Relaxed surfaces of BaSr3Ti4O12 (P4/mmm)

Miller indices refer to the conventional cell with roughly a = 4.0 Å, c = 15.9 Å. A slab's termination, or an adsorbate's site, needn't be the most stable one. Unless it was free, the lattice is the bulk crystal's, which may come from another functional.

A (201) slab (6 Ba, 72 O, 18 Sr and 24 Ti atoms), relaxed in r2SCAN with the first 45 atoms held:
120
Lattice="3.9294 0 0 0 31.6777 0 0 0 27.246" pbc="T T F"
Ba 0 15.108 11.548
O 1.965 30.947 11.548
O 0 1.303 11.802
Ti 1.965 1.277 11.799
O 1.965 17.142 11.802
O 1.965 3.202 12.04
Sr 0 19.044 12.04
O 0 5.136 12.281
Ti 1.965 5.135 12.281
O 1.965 20.975 12.281
O 1.965 7.066 12.523
Sr 0 22.905 12.523
O 0 8.997 12.764
Ti 1.965 8.998 12.764
O 1.965 24.836 12.764
O 1.965 10.931 13.006
Sr 0 26.767 13.005
O 0 12.83 13.243
Ti 1.965 12.856 13.246
O 1.965 28.669 13.243
O 1.965 14.864 13.497
Ba 0 30.703 13.497
Ti 1.965 16.872 13.749
O 1.965 1.059 13.752
O 0 16.898 13.752
Sr 0 2.961 13.99
O 1.965 18.798 13.989
O 1.965 4.892 14.231
O 0 20.731 14.231
Ti 1.965 20.73 14.231
Sr 0 6.823 14.472
O 1.965 22.662 14.472
O 1.965 8.754 14.714
O 0 24.592 14.714
Ti 1.965 24.593 14.714
Sr 0 10.684 14.955
O 1.965 26.526 14.955
O 1.965 12.587 15.193
O 0 28.425 15.193
Ti 1.965 28.451 15.196
Ba 0 14.62 15.447
O 1.965 30.459 15.447
O 0 0.815 15.701
Ti 1.965 0.79 15.698
O 1.965 16.654 15.701
O 0 1.49 7.643
Ti 1.965 1.932 7.944
O 1.965 17.89 7.945
O 1.965 3.64 8.052
Sr 0 19.382 8.277
O 0 5.539 8.412
O 1.965 21.513 8.397
Ti 1.965 5.732 8.508
O 1.965 7.495 8.622
Sr 0 23.256 8.818
O 0 9.418 8.897
O 1.965 25.356 8.882
Ti 1.965 9.574 8.982
O 1.965 11.356 9.077
O 0 13.264 9.336
Sr 0 27.111 9.301
O 1.965 29.148 9.349
Ti 1.965 13.42 9.439
O 1.965 15.225 9.535
Ti 1.965 17.262 9.585
Ba 0 30.973 9.583
O 1.965 1.509 9.694
O 0 17.361 9.839
Sr 0 3.533 10.122
O 1.965 19.282 10.121
Ti 1.965 21.116 10.239
O 1.965 5.329 10.298
O 0 21.229 10.33
Sr 0 7.402 10.513
O 1.965 23.155 10.577
Ti 1.965 24.999 10.749
O 1.965 9.229 10.793
O 0 25.081 10.811
Sr 0 11.242 10.953
O 1.965 27.012 11.065
O 1.965 13.048 11.267
O 0 28.904 11.277
Ti 1.965 28.857 11.261
O 1.965 2.79 15.836
Sr 0 18.675 15.928
Ti 1.965 4.599 16.245
O 0 4.698 16.188
O 1.965 20.416 16.199
O 1.965 6.607 16.408
Sr 0 22.472 16.501
O 0 8.522 16.673
Ti 1.965 8.455 16.717
O 1.965 24.291 16.667
O 1.965 10.448 16.901
Sr 0 26.314 17
O 1.965 28.145 17.134
O 0 12.335 17.184
Ti 1.965 12.32 17.211
Ti 1.965 16.49 17.524
O 1.965 0.845 17.573
O 1.965 14.32 17.611
Sr 0 2.422 17.686
Ba 0 30.299 17.73
O 0 16.181 17.849
O 1.965 18.178 17.951
Ti 1.965 20.324 18.035
O 1.965 4.468 18.117
O 0 20.114 18.08
Sr 0 6.292 18.163
O 1.965 22.05 18.392
O 0 23.977 18.547
Ti 1.965 24.163 18.512
O 1.965 8.284 18.608
Sr 0 10.124 18.645
O 1.965 25.884 18.891
O 0 27.811 19.033
Ti 1.965 27.991 19.012
O 1.965 12.027 19.116
Ba 0 13.933 19.264
O 1.965 29.693 19.391
